Relaxed point defects in Li2MgNb4O8 (P2/m)

Each is one defect in a periodic cell, named by the atoms that it adds and removes. Nearby atoms may have rearranged, and its site needn't be the most stable one. Unless it was free, the lattice is the bulk crystal's, which may come from another functional.

Nb in place of one Li atom (Li11Mg6Nb25O48, charge -2), loosely relaxed in r2SCAN:
90
Lattice="-10.0375 0 -0.0819 -5.0187 8.7524 -0.0409 -0.0299 0 -10.5217" pbc="T T T"
Li -10.233 2.999 -10.575
Li -7.567 4.561 -10.573
Li -10.067 5.822 -10.596
Li -12.575 7.168 -10.614
Li -7.564 7.297 -10.572
Li -9.969 8.664 -10.59
Li -2.545 1.45 -10.529
Nb -7.587 1.558 -10.536
Li -2.548 4.385 -10.532
Li -5.057 5.824 -10.55
O -8.585 3.197 -9.537
O -5.768 1.285 -9.389
O -13.387 8.607 -9.432
O -0.935 1.445 -9.272
O -3.374 2.92 -9.292
O -10.988 4.403 -9.32
O -5.914 4.403 -9.307
O -3.388 5.814 -9.291
O -8.403 5.891 -9.328
O -10.923 7.25 -9.325
O -5.926 7.286 -9.288
O -8.368 8.743 -9.313
Nb -9.22 1.423 -8.159
Nb -6.813 2.819 -8.183
Nb -4.221 1.462 -7.966
Nb -9.264 4.399 -8.023
Nb -9.243 7.293 -7.99
Nb -4.239 7.27 -7.976
Nb -11.753 8.695 -7.962
Nb -1.734 0.004 -7.864
Nb -1.75 2.92 -7.861
Nb -4.253 4.367 -7.949
Nb -11.786 5.821 -7.945
Nb -6.766 5.824 -7.896
O -8.462 2.852 -6.813
O -8.501 0.002 -6.724
O -8.5 5.832 -6.664
O -3.477 0.008 -6.62
O -10.866 1.475 -6.594
O -5.864 1.457 -6.594
O -3.509 2.909 -6.614
O -10.862 4.374 -6.591
O -3.467 5.843 -6.626
O -10.864 7.289 -6.571
O -5.802 4.471 -6.493
O -5.834 7.317 -6.546
Mg -10.045 0.04 -5.364
Mg -5.059 0.036 -5.29
Mg -9.943 2.93 -5.339
Mg -5.171 2.942 -5.322
Mg -10.073 5.851 -5.345
Mg -5.023 5.855 -5.296
O -9.298 4.466 -4.148
O -9.264 7.325 -4.094
O -4.234 7.293 -4.053
O -9.237 1.456 -4.042
O -4.256 1.474 -4.032
O -11.598 2.909 -4.014
O -4.243 4.373 -4.036
O -11.633 5.848 -4.004
O -6.598 5.839 -3.974
O -6.6 0.013 -3.918
O -1.582 0.007 -3.934
O -6.646 2.874 -3.847
Nb -13.352 5.823 -2.769
Nb -13.378 8.711 -2.75
Nb -10.877 1.456 -2.67
Nb -3.316 2.915 -2.694
Nb -10.845 4.367 -2.693
Nb -8.339 5.824 -2.747
Nb -10.859 7.278 -2.666
Nb -8.343 8.751 -2.732
Nb -5.851 4.401 -2.613
Nb -5.858 7.293 -2.643
Nb -5.847 1.446 -2.531
Nb -8.299 2.813 -2.471
O -11.707 5.819 -1.357
O -9.172 7.288 -1.357
O -4.122 1.45 -1.293
O -1.693 2.922 -1.274
O -9.184 4.4 -1.346
O -4.119 4.402 -1.321
O -6.7 5.879 -1.311
O -4.171 7.259 -1.317
O -11.721 8.65 -1.297
O -6.732 8.742 -1.325
O -9.341 1.304 -1.249
O -6.495 3.116 -1.134
Li -4.867 2.998 -0.057
Li -5.145 8.668 -0.046

Nb in place of one Li atom (Li11Mg6Nb25O48, charge -4, atomic moments summing to 1.9 μB), loosely relaxed in r2SCAN:
90
Lattice="-10.0375 0 -0.0819 -5.0187 8.7524 -0.0409 -0.0299 0 -10.5217" pbc="T T T"
Li -4.946 2.998 -10.554
Li -7.569 4.49 -10.58
Li -10.08 5.849 -10.59
Li -12.58 7.115 -10.615
Li -7.563 7.278 -10.58
Li -2.545 1.47 -10.539
Li -2.544 4.37 -10.539
Li -5.216 8.676 -10.543
O -13.62 8.487 -9.596
O -5.756 1.628 -9.401
O -8.382 3.054 -9.404
O -0.924 1.463 -9.285
O -3.341 2.932 -9.292
O -10.945 4.391 -9.335
O -5.898 4.42 -9.299
O -3.381 5.78 -9.295
O -8.404 5.863 -9.338
O -10.94 7.27 -9.339
O -5.963 7.262 -9.289
O -8.376 8.748 -9.34
Nb -6.864 0.126 -8.181
Nb -9.198 1.449 -8.138
Nb -4.206 1.457 -7.966
Nb -9.262 4.399 -8.014
Nb -4.221 4.376 -7.956
Nb -9.269 7.322 -7.993
Nb -4.237 7.265 -7.985
Nb -1.739 0.001 -7.866
Nb -1.719 2.915 -7.874
Nb -6.729 2.971 -7.925
Nb -6.763 5.843 -7.913
Nb -11.782 5.852 -7.937
O -8.476 0.03 -6.761
O -8.506 2.911 -6.714
O -8.482 5.829 -6.669
O -3.483 0.005 -6.612
O -10.848 1.432 -6.596
O -5.844 1.47 -6.572
O -3.468 2.915 -6.615
O -10.86 4.352 -6.578
O -3.48 5.829 -6.618
O -5.843 7.287 -6.551
O -5.835 4.381 -6.524
O -10.82 7.208 -6.532
Mg -10.048 2.876 -5.362
Mg -14.966 8.737 -5.36
Mg -10.173 8.742 -5.36
Mg -5.051 2.877 -5.276
Mg -10.046 5.822 -5.341
Mg -5.053 5.819 -5.299
O -9.257 1.464 -4.067
O -9.262 4.385 -4.116
O -4.244 4.364 -4.064
O -4.278 7.209 -4.109
O -9.256 7.29 -4.095
O -4.253 1.433 -4.043
O -11.634 2.921 -4.027
O -11.618 5.84 -4.024
O -6.611 5.828 -3.97
O -6.63 0.035 -3.877
O -1.571 0 -3.946
O -6.599 2.911 -3.927
Nb -13.349 5.847 -2.783
Nb -3.348 2.921 -2.68
Nb -8.382 2.972 -2.718
Nb -10.882 4.384 -2.687
Nb -8.333 5.846 -2.729
Nb -10.855 7.268 -2.655
Nb -8.341 8.745 -2.734
Nb -0.865 1.459 -2.594
Nb -5.841 4.387 -2.624
Nb -5.828 7.313 -2.647
Nb -8.247 0.111 -2.459
Nb -5.913 1.449 -2.5
O -14.2 7.266 -1.379
O -4.142 1.46 -1.274
O -1.718 2.94 -1.263
O -9.202 4.427 -1.344
O -4.159 4.394 -1.297
O -11.715 5.783 -1.343
O -6.69 5.86 -1.303
O -9.132 7.263 -1.346
O -6.716 8.744 -1.3
O -9.342 1.629 -1.244
O -6.736 3.053 -1.234
O -11.523 8.482 -1.122
Nb -7.536 1.349 -0.063
Li -10.153 2.998 -0.086
Li -9.883 8.679 -0.094
Li -5.016 5.846 -0.047

Nb in place of one Li atom (Li11Mg6Nb25O48, charge +3, atomic moments summing to 0.9 μB), loosely relaxed in r2SCAN:
90
Lattice="-10.0375 0 -0.0819 -5.0187 8.7524 -0.0409 -0.0299 0 -10.5217" pbc="T T T"
Nb -7.566 1.459 -10.579
Li -10.241 3.025 -10.587
Li -7.578 4.532 -10.575
Li -10.076 5.839 -10.601
Li -5.057 5.831 -10.561
Li -12.588 7.136 -10.618
Li -7.571 7.283 -10.581
Li -2.543 1.459 -10.54
Li -2.547 4.387 -10.54
Li -5.233 8.648 -10.548
O -5.896 1.463 -9.357
O -8.42 2.973 -9.373
O -13.441 8.701 -9.426
O -3.374 -0.001 -9.283
O -3.372 2.921 -9.283
O -10.95 4.389 -9.311
O -5.928 4.375 -9.273
O -8.405 5.845 -9.321
O -3.386 5.826 -9.281
O -10.947 7.3 -9.316
O -5.935 7.288 -9.27
O -0.909 1.462 -9.235
Nb -9.268 1.46 -8.014
Nb -4.227 1.464 -7.98
Nb -9.264 4.394 -8.013
Nb -4.235 4.379 -7.972
Nb -11.783 5.836 -7.957
Nb -9.256 7.295 -8.012
Nb -4.248 7.284 -7.974
Nb -11.783 8.742 -7.952
Nb -1.752 0.002 -7.874
Nb -6.761 2.936 -7.91
Nb -1.751 2.922 -7.874
Nb -6.766 5.841 -7.915
O -8.503 -0.001 -6.696
O -3.489 0.007 -6.653
O -8.502 2.92 -6.696
O -3.485 2.914 -6.652
O -8.501 5.837 -6.689
O -10.87 1.46 -6.614
O -5.854 1.459 -6.578
O -10.87 4.377 -6.613
O -5.853 4.375 -6.57
O -3.483 5.838 -6.65
O -10.872 7.296 -6.611
O -5.853 7.294 -6.572
Mg -5.042 0 -5.299
Mg -0.021 0.001 -5.259
Mg -10.057 2.917 -5.341
Mg -5.041 2.916 -5.299
Mg -10.059 5.835 -5.339
Mg -5.04 5.835 -5.299
O -9.246 1.458 -4.062
O -9.246 4.373 -4.069
O -9.249 7.293 -4.066
O -4.229 1.457 -4.027
O -11.611 2.91 -3.987
O -4.228 4.375 -4.026
O -11.617 5.833 -3.989
O -4.228 7.295 -4.029
O -11.616 8.75 -3.985
O -1.577 0.003 -3.905
O -6.597 2.918 -3.944
O -6.599 5.832 -3.948
Nb -13.354 5.829 -2.765
Nb -13.357 8.733 -2.771
Nb -10.872 1.454 -2.66
Nb -8.335 2.928 -2.728
Nb -3.31 2.915 -2.683
Nb -10.862 4.373 -2.667
Nb -8.335 5.833 -2.723
Nb -10.855 7.277 -2.666
Nb -8.331 8.748 -2.724
Nb -5.831 1.456 -2.628
Nb -5.833 4.386 -2.623
Nb -5.846 7.29 -2.627
O -9.172 4.369 -1.363
O -11.714 5.824 -1.36
O -14.191 7.295 -1.407
O -9.168 7.281 -1.369
O -9.202 1.453 -1.285
O -4.153 1.456 -1.321
O -1.687 2.917 -1.274
O -6.676 2.966 -1.255
O -4.146 4.381 -1.328
O -6.695 5.844 -1.318
O -11.698 8.7 -1.307
O -6.708 8.749 -1.316
Li -4.852 3.013 -0.058
Li -9.881 8.657 -0.098

Nb in place of one Li atom (Li11Mg6Nb25O48, charge +1, atomic moments summing to 2.7 μB), loosely relaxed in r2SCAN:
90
Lattice="-10.0375 0 -0.0819 -5.0187 8.7524 -0.0409 -0.0299 0 -10.5217" pbc="T T T"
Nb -7.566 1.456 -10.554
Li -10.183 3.003 -10.586
Li -7.578 4.512 -10.581
Li -10.081 5.847 -10.596
Li -5.065 5.827 -10.554
Li -12.596 7.158 -10.619
Li -7.569 7.29 -10.577
Li -9.946 8.7 -10.6
Li -2.535 1.461 -10.536
Li -2.542 4.381 -10.535
Li -5.178 8.675 -10.547
O -8.453 3.027 -9.351
O -13.473 8.638 -9.389
O -5.811 1.458 -9.284
O -3.365 2.915 -9.279
O -10.95 4.388 -9.315
O -5.925 4.374 -9.279
O -8.405 5.849 -9.323
O -3.385 5.818 -9.285
O -10.943 7.295 -9.322
O -5.931 7.281 -9.275
O -8.383 8.75 -9.321
O -0.907 1.458 -9.244
Nb -9.263 1.461 -8.025
Nb -4.206 1.457 -7.953
Nb -9.262 4.397 -8.001
Nb -4.231 4.375 -7.966
Nb -11.785 5.837 -7.952
Nb -9.253 7.299 -8.005
Nb -4.245 7.266 -7.959
Nb -11.772 8.739 -7.963
Nb -6.756 2.93 -7.922
Nb -1.74 2.92 -7.871
Nb -6.765 5.835 -7.912
Nb -6.759 8.749 -7.912
O -8.496 0.001 -6.7
O -8.496 2.912 -6.697
O -8.501 5.841 -6.674
O -8.491 8.75 -6.672
O -10.866 1.457 -6.602
O -5.848 1.457 -6.571
O -3.473 2.917 -6.632
O -10.869 4.378 -6.599
O -5.85 4.374 -6.561
O -3.48 5.826 -6.63
O -10.87 7.293 -6.599
O -5.85 7.289 -6.556
Mg -10.052 0.001 -5.345
Mg -5.052 0 -5.3
Mg -10.053 2.914 -5.346
Mg -5.046 2.917 -5.3
Mg -10.063 5.836 -5.34
Mg -5.041 5.835 -5.298
O -9.254 1.46 -4.073
O -9.251 4.377 -4.08
O -9.25 7.294 -4.078
O -4.233 1.46 -4.038
O -11.626 2.919 -4.005
O -4.231 4.379 -4.037
O -11.622 5.831 -4.001
O -6.601 5.841 -3.962
O -4.231 7.294 -4.038
O -6.604 0.001 -3.948
O -1.587 -0.001 -3.922
O -6.602 2.92 -3.949
Nb -13.357 5.831 -2.765
Nb -13.365 8.736 -2.77
Nb -8.347 2.934 -2.734
Nb -3.32 2.918 -2.685
Nb -10.869 4.372 -2.673
Nb -8.336 5.836 -2.727
Nb -10.858 7.274 -2.676
Nb -8.338 8.751 -2.726
Nb -5.833 1.458 -2.629
Nb -0.853 1.459 -2.6
Nb -5.838 4.395 -2.635
Nb -5.849 7.295 -2.631
O -9.254 1.464 -1.367
O -9.175 4.375 -1.364
O -11.717 5.824 -1.355
O -14.194 7.294 -1.405
O -9.169 7.286 -1.365
O -1.691 0.001 -1.275
O -4.155 1.458 -1.317
O -1.695 2.919 -1.276
O -6.672 2.998 -1.307
O -4.154 4.38 -1.321
O -6.698 5.847 -1.315
O -11.683 8.672 -1.343
Li -4.892 2.981 -0.046

Nb in place of one Li atom (Li11Mg6Nb25O48, charge -1, atomic moments summing to 0.9 μB), loosely relaxed in r2SCAN:
90
Lattice="-10.0375 0 -0.0819 -5.0187 8.7524 -0.0409 -0.0299 0 -10.5217" pbc="T T T"
Nb -7.577 1.569 -10.574
Li -10.246 3.002 -10.577
Li -12.584 4.392 -10.619
Li -7.571 4.537 -10.574
Li -10.07 5.825 -10.602
Li -5.06 5.822 -10.555
Li -12.58 7.185 -10.615
Li -7.567 7.29 -10.579
Li -9.965 8.671 -10.591
Li -2.546 1.449 -10.536
O -8.608 3.125 -9.509
O -5.785 1.307 -9.367
O -13.413 8.658 -9.416
O -0.937 1.452 -9.255
O -3.368 2.92 -9.284
O -10.982 4.404 -9.316
O -5.919 4.388 -9.3
O -3.389 5.82 -9.288
O -8.406 5.877 -9.331
O -10.931 7.262 -9.322
O -5.927 7.287 -9.287
O -8.372 8.742 -9.314
Nb -9.256 1.448 -8.085
Nb -6.8 2.821 -8.127
Nb -4.219 1.459 -7.966
Nb -9.251 4.405 -8.017
Nb -4.252 4.371 -7.956
Nb -9.246 7.286 -7.998
Nb -4.243 7.274 -7.973
Nb -11.758 8.706 -7.954
Nb -1.744 2.922 -7.863
Nb -11.786 5.827 -7.949
Nb -6.772 5.827 -7.903
Nb -6.754 8.748 -7.909
O -8.459 2.876 -6.772
O -8.503 0.003 -6.712
O -8.499 5.837 -6.666
O -3.475 0.003 -6.631
O -10.854 1.47 -6.608
O -5.856 1.455 -6.59
O -3.499 2.913 -6.629
O -10.859 4.369 -6.599
O -3.473 5.841 -6.634
O -10.866 7.289 -6.583
O -5.838 7.312 -6.553
O -5.815 4.452 -6.516
Mg -10.043 0.024 -5.348
Mg -5.053 0.024 -5.293
Mg -9.945 2.938 -5.319
Mg -5.155 2.941 -5.321
Mg -10.07 5.849 -5.342
Mg -5.032 5.847 -5.299
O -9.295 4.463 -4.134
O -9.261 7.319 -4.09
O -9.239 1.456 -4.039
O -4.244 1.473 -4.038
O -11.601 2.911 -4.009
O -4.242 4.372 -4.04
O -11.631 5.845 -4.003
O -6.601 5.84 -3.973
O -4.234 7.291 -4.048
O -6.597 0.008 -3.928
O -1.585 0.001 -3.931
O -6.642 2.884 -3.865
Nb -13.352 5.824 -2.77
Nb -13.373 8.713 -2.756
Nb -3.317 2.919 -2.696
Nb -10.848 4.371 -2.687
Nb -8.336 5.82 -2.741
Nb -10.858 7.274 -2.669
Nb -8.342 8.748 -2.732
Nb -5.826 1.45 -2.571
Nb -0.847 1.452 -2.591
Nb -5.848 4.405 -2.621
Nb -5.855 7.289 -2.64
Nb -8.302 2.82 -2.498
O -11.71 5.825 -1.357
O -14.203 7.264 -1.401
O -9.172 7.285 -1.36
O -9.338 1.31 -1.258
O -4.123 1.452 -1.305
O -1.697 2.922 -1.277
O -9.183 4.39 -1.341
O -4.119 4.401 -1.325
O -6.698 5.87 -1.31
O -11.703 8.673 -1.305
O -6.731 8.741 -1.325
O -6.477 3.087 -1.148
Li -4.855 3.002 -0.061
Li -5.151 8.671 -0.047

Nb in place of one Li atom (Li11Mg6Nb25O48, charge -3, atomic moments summing to 0.9 μB), loosely relaxed in r2SCAN:
90
Lattice="-10.0375 0 -0.0819 -5.0187 8.7524 -0.0409 -0.0299 0 -10.5217" pbc="T T T"
Li -10.231 2.998 -10.581
Li -7.566 4.56 -10.577
Li -12.573 7.175 -10.62
Li -7.567 7.297 -10.574
Li -9.968 8.666 -10.595
Li -2.548 1.45 -10.535
Nb -7.59 1.57 -10.53
Li -2.547 4.388 -10.535
Li -5.058 5.825 -10.55
O -8.587 3.206 -9.538
O -5.765 1.283 -9.387
O -13.387 8.603 -9.434
O -0.934 1.446 -9.274
O -3.371 2.921 -9.295
O -10.986 4.403 -9.323
O -5.912 4.408 -9.303
O -3.386 5.813 -9.292
O -8.403 5.891 -9.328
O -10.92 7.248 -9.328
O -5.926 7.286 -9.288
O -8.369 8.742 -9.315
Nb -9.214 1.415 -8.167
Nb -6.814 2.82 -8.188
Nb -4.22 1.464 -7.966
Nb -9.266 4.397 -8.023
Nb -9.241 7.292 -7.99
Nb -4.237 7.27 -7.977
Nb -11.753 8.694 -7.96
Nb -1.733 0.005 -7.864
Nb -1.747 2.923 -7.862
Nb -4.251 4.368 -7.95
Nb -11.783 5.82 -7.946
Nb -6.767 5.824 -7.895
O -8.466 2.847 -6.818
O -13.523 8.751 -6.763
O -8.501 5.831 -6.663
O -3.477 0.008 -6.621
O -10.875 1.477 -6.591
O -5.859 1.459 -6.591
O -3.504 2.912 -6.616
O -10.861 4.375 -6.588
O -3.465 5.844 -6.626
O -10.86 7.288 -6.569
O -5.798 4.474 -6.494
O -5.835 7.317 -6.548
Mg -10.052 0.041 -5.359
Mg -5.058 0.039 -5.282
Mg -9.944 2.924 -5.332
Mg -5.159 2.943 -5.322
Mg -10.071 5.847 -5.336
Mg -5.026 5.857 -5.294
O -9.249 1.452 -4.065
O -9.293 4.456 -4.149
O -9.259 7.321 -4.101
O -4.245 7.29 -4.069
O -4.255 1.489 -4.048
O -11.612 2.915 -4.024
O -4.24 4.383 -4.044
O -11.634 5.841 -4.011
O -6.6 5.841 -3.978
O -6.597 0.003 -3.932
O -1.596 0.003 -3.939
O -6.631 2.889 -3.879
Nb -13.353 5.828 -2.767
Nb -13.387 8.701 -2.756
Nb -3.341 0 -2.685
Nb -3.321 2.922 -2.694
Nb -10.844 4.353 -2.687
Nb -8.337 5.815 -2.743
Nb -10.859 7.27 -2.665
Nb -0.853 1.458 -2.591
Nb -5.845 4.404 -2.612
Nb -5.862 7.296 -2.641
Nb -5.863 1.465 -2.543
Nb -8.243 2.786 -2.463
O -4.131 1.454 -1.284
O -1.701 2.924 -1.263
O -9.176 4.393 -1.34
O -4.117 4.408 -1.312
O -11.712 5.813 -1.343
O -6.698 5.883 -1.301
O -9.173 7.281 -1.347
O -4.178 7.252 -1.302
O -11.723 8.661 -1.28
O -6.742 8.739 -1.311
O -9.345 1.291 -1.236
O -6.484 3.132 -1.098
Li -4.86 2.999 -0.056
Li -10.036 5.819 -0.082
Li -5.15 8.665 -0.048

Nb in place of one Mg atom (Li12Mg5Nb25O48, charge +1, atomic moments summing to 1.8 μB), loosely relaxed in r2SCAN:
90
Lattice="-10.0375 0 -0.0819 -5.0187 8.7524 -0.0409 -0.0299 0 -10.5217" pbc="T T T"
Li -5.052 0 -10.562
Li -7.566 7.3 -10.582
O -8.402 0.004 -9.333
O -3.375 0.002 -9.302
O -5.92 1.463 -9.296
O -8.402 2.914 -9.342
O -3.385 2.924 -9.306
O -10.945 4.39 -9.339
O -5.927 4.378 -9.293
O -8.397 5.835 -9.345
O -3.384 5.84 -9.302
O -10.939 7.298 -9.336
O -5.927 7.302 -9.281
O -0.906 1.461 -9.249
Nb -9.255 1.481 -8.038
Nb -4.232 1.466 -7.993
Nb -9.255 4.383 -8.035
Nb -4.239 4.38 -7.992
Nb -11.782 5.845 -7.981
Nb -9.25 7.297 -8.033
Nb -4.231 7.285 -7.997
Nb -6.741 0.004 -7.95
Nb -1.755 0.012 -7.899
Nb -6.763 2.92 -7.936
Nb -1.754 2.943 -7.914
Nb -6.773 5.824 -7.943
O -8.436 0.003 -6.694
O -3.476 0.005 -6.655
O -8.506 2.92 -6.696
O -3.482 2.927 -6.665
O -8.499 5.835 -6.701
O -3.483 5.837 -6.657
O -5.845 1.455 -6.584
O -10.913 1.551 -6.643
O -10.873 4.398 -6.629
O -5.851 4.363 -6.579
O -5.875 7.231 -6.567
O -10.861 7.3 -6.624
Mg -10.072 2.987 -5.353
Mg -5.041 0 -5.304
Nb -0.023 0 -5.264
Mg -5.04 2.898 -5.304
Mg -5.031 5.765 -5.296
Mg -10.06 5.853 -5.345
O -9.225 1.517 -4.08
O -9.249 4.388 -4.07
O -9.255 7.296 -4.066
O -4.238 1.451 -4.025
O -11.617 2.914 -3.992
O -4.227 4.354 -4.021
O -11.617 5.825 -3.984
O -6.594 5.831 -3.952
O -4.189 7.203 -4.003
O -11.625 8.746 -3.994
O -6.663 8.748 -3.953
O -6.6 2.916 -3.948
Nb -10.87 1.466 -2.651
Nb -8.326 2.927 -2.707
Nb -3.319 2.907 -2.669
Nb -10.861 4.372 -2.657
Nb -13.344 5.807 -2.736
Nb -8.337 5.832 -2.712
Nb -10.868 7.286 -2.657
Nb -13.344 8.74 -2.749
Nb -8.36 8.746 -2.699
Nb -5.85 1.454 -2.617
Nb -5.844 4.368 -2.614
Nb -5.847 7.27 -2.609
O -9.174 1.452 -1.367
O -9.172 4.373 -1.356
O -14.194 7.288 -1.399
O -9.18 7.288 -1.353
O -4.161 1.454 -1.313
O -6.702 2.916 -1.304
O -1.679 2.912 -1.266
O -4.154 4.361 -1.31
O -11.715 5.827 -1.343
O -6.698 5.835 -1.307
O -11.726 8.749 -1.348
O -6.7 8.748 -1.314
Li -7.536 1.457 -0.064
Li -10.04 2.921 -0.087
Li -7.534 4.377 -0.065
Li -10.04 5.835 -0.084
Li -12.553 7.294 -0.105
Li -0.009 0 0.001
Li -2.519 1.451 -0.021
Li -5.027 2.916 -0.043
Li -2.515 4.374 -0.024
Li -5.025 5.831 -0.045

Nb in place of one Mg atom (Li12Mg5Nb25O48, charge +3), loosely relaxed in r2SCAN:
90
Lattice="-10.0375 0 -0.0819 -5.0187 8.7524 -0.0409 -0.0299 0 -10.5217" pbc="T T T"
O -5.932 1.455 -9.276
O -8.409 2.903 -9.321
O -3.373 2.913 -9.287
O -10.95 4.375 -9.315
O -5.929 4.378 -9.275
O -8.395 5.836 -9.328
O -3.39 5.844 -9.281
O -10.953 7.299 -9.319
O -5.923 7.3 -9.254
O -13.434 8.75 -9.341
O -8.393 8.75 -9.33
O -0.904 1.451 -9.213
Nb -9.251 1.473 -8.003
Nb -4.24 1.456 -7.988
Nb -9.253 4.384 -8.028
Nb -4.236 4.37 -7.988
Nb -11.786 5.842 -7.97
Nb -9.26 7.298 -8.029
Nb -4.234 7.281 -7.962
Nb -6.749 0 -7.927
Nb -6.767 2.915 -7.928
Nb -1.756 2.934 -7.884
Nb -6.776 5.815 -7.924
Nb -6.777 8.751 -7.92
O -3.482 0 -6.652
O -8.506 2.927 -6.686
O -3.482 2.917 -6.664
O -8.504 5.835 -6.704
O -8.441 0.001 -6.603
O -5.848 1.453 -6.584
O -10.876 4.399 -6.627
O -5.857 4.351 -6.585
O -3.487 5.825 -6.644
O -10.868 7.3 -6.624
O -10.904 1.498 -6.548
O -5.888 7.247 -6.505
Mg -5.041 0 -5.302
Mg -5.039 2.882 -5.304
Mg -10.056 3.039 -5.345
Mg -5.038 5.712 -5.304
Mg -10.062 5.869 -5.344
Nb -5.041 8.751 -5.309
O -9.214 1.5 -4.148
O -9.244 4.4 -4.063
O -9.251 7.299 -4.064
O -4.198 7.256 -4.103
O -6.598 -0.001 -3.952
O -4.231 1.452 -4.022
O -11.613 2.924 -4.005
O -4.225 4.353 -4.022
O -11.619 5.834 -3.985
O -6.595 5.826 -3.963
O -6.655 8.75 -4.043
O -6.597 2.918 -3.944
Nb -13.346 5.816 -2.765
Nb -8.326 0 -2.727
Nb -10.865 1.469 -2.686
Nb -8.326 2.933 -2.726
Nb -3.312 2.914 -2.678
Nb -10.867 4.378 -2.662
Nb -8.333 5.836 -2.72
Nb -10.859 7.292 -2.659
Nb -8.351 8.751 -2.72
Nb -5.84 1.456 -2.619
Nb -5.846 4.371 -2.621
Nb -5.848 7.279 -2.645
O -9.177 1.451 -1.392
O -9.171 4.372 -1.373
O -11.728 5.836 -1.36
O -14.196 7.299 -1.434
O -9.168 7.295 -1.37
O -6.708 0.001 -1.318
O -1.665 0.001 -1.306
O -4.146 1.455 -1.329
O -6.706 2.917 -1.32
O -1.672 2.906 -1.285
O -4.151 4.377 -1.331
O -6.691 5.849 -1.327
Li -7.544 1.454 -0.063
Li -10.045 2.91 -0.086
Li -7.536 4.375 -0.066
Li -10.045 5.836 -0.087
Li -12.564 7.298 -0.104
Li -7.526 7.297 -0.068
Li -5.026 0 -0.045
Li -2.506 1.455 -0.028
Li -5.024 2.915 -0.046
Li -2.516 4.376 -0.025
Li -5.024 5.841 -0.045
Li -5.024 8.751 -0.047

Nb in place of one Mg atom (Li12Mg5Nb25O48, charge -1, atomic moments summing to 1.8 μB), loosely relaxed in r2SCAN:
90
Lattice="-10.0375 0 -0.0819 -5.0187 8.7524 -0.0409 -0.0299 0 -10.5217" pbc="T T T"
Li -7.584 1.46 -10.562
Li -10.064 2.906 -10.569
Li -5.057 2.908 -10.554
Li -7.57 4.369 -10.569
Li -10.07 5.838 -10.595
Li -12.591 7.296 -10.619
Li -10.076 8.751 -10.593
Li -0.054 0.001 -10.462
Li -2.561 1.402 -10.486
Li -2.546 4.368 -10.535
Li -5.059 5.84 -10.545
Li -7.568 7.349 -10.524
O -8.4 2.91 -9.36
O -10.938 4.38 -9.366
O -8.394 5.827 -9.374
O -10.937 7.289 -9.362
O -8.487 8.749 -9.411
O -13.408 8.75 -9.384
O -5.922 1.458 -9.324
O -3.376 2.918 -9.333
O -5.921 4.362 -9.328
O -3.378 5.834 -9.324
O -0.889 1.424 -9.204
O -5.91 7.317 -9.248
Nb -9.225 7.3 -8.052
Nb -9.233 1.461 -7.997
Nb -4.213 1.451 -8.011
Nb -6.753 2.908 -7.954
Nb -9.25 4.379 -8.044
Nb -4.231 4.372 -8.006
Nb -11.771 5.839 -7.997
Nb -6.769 5.808 -7.96
Nb -4.208 7.276 -7.968
Nb -11.745 8.75 -8.008
Nb -1.753 2.936 -7.916
Nb -6.661 8.749 -7.744
O -8.477 2.933 -6.687
O -3.484 2.921 -6.667
O -8.497 5.826 -6.706
O -13.377 8.738 -6.74
O -8.49 8.75 -6.678
O -5.832 1.446 -6.587
O -10.905 1.719 -6.565
O -5.844 4.325 -6.584
O -10.861 4.426 -6.625
O -3.455 5.81 -6.648
O -10.845 7.301 -6.634
O -5.87 7.04 -6.541
Nb -0.115 0.006 -5.414
Mg -10.056 5.864 -5.364
Mg -5.043 0.001 -5.322
Mg -5.041 2.89 -5.323
Mg -10.04 3.014 -5.339
Mg -5.015 5.744 -5.301
O -9.242 1.53 -4.067
O -9.249 4.406 -4.066
O -9.262 7.3 -4.07
O -6.609 0.002 -3.967
O -4.245 1.457 -4.029
O -11.623 2.933 -3.99
O -6.603 2.923 -3.954
O -4.232 4.352 -4.025
O -11.62 5.833 -3.995
O -6.602 5.827 -3.95
O -4.222 7.23 -4.029
O -1.671 0.004 -3.894
Nb -13.358 5.825 -2.752
Nb -8.348 0.001 -2.734
Nb -3.349 0.002 -2.658
Nb -10.879 1.47 -2.663
Nb -8.34 2.931 -2.709
Nb -3.321 2.913 -2.666
Nb -10.868 4.379 -2.653
Nb -8.338 5.841 -2.707
Nb -10.879 7.296 -2.665
Nb -5.861 1.457 -2.623
Nb -5.852 4.375 -2.614
Nb -5.859 7.287 -2.624
O -9.185 1.456 -1.373
O -9.176 4.383 -1.353
O -14.203 7.3 -1.415
O -9.191 7.291 -1.362
O -6.722 0.001 -1.322
O -1.688 0.004 -1.275
O -4.174 1.464 -1.319
O -6.709 2.918 -1.309
O -1.682 2.913 -1.264
O -4.159 4.375 -1.315
O -11.727 5.84 -1.35
O -6.696 5.848 -1.306
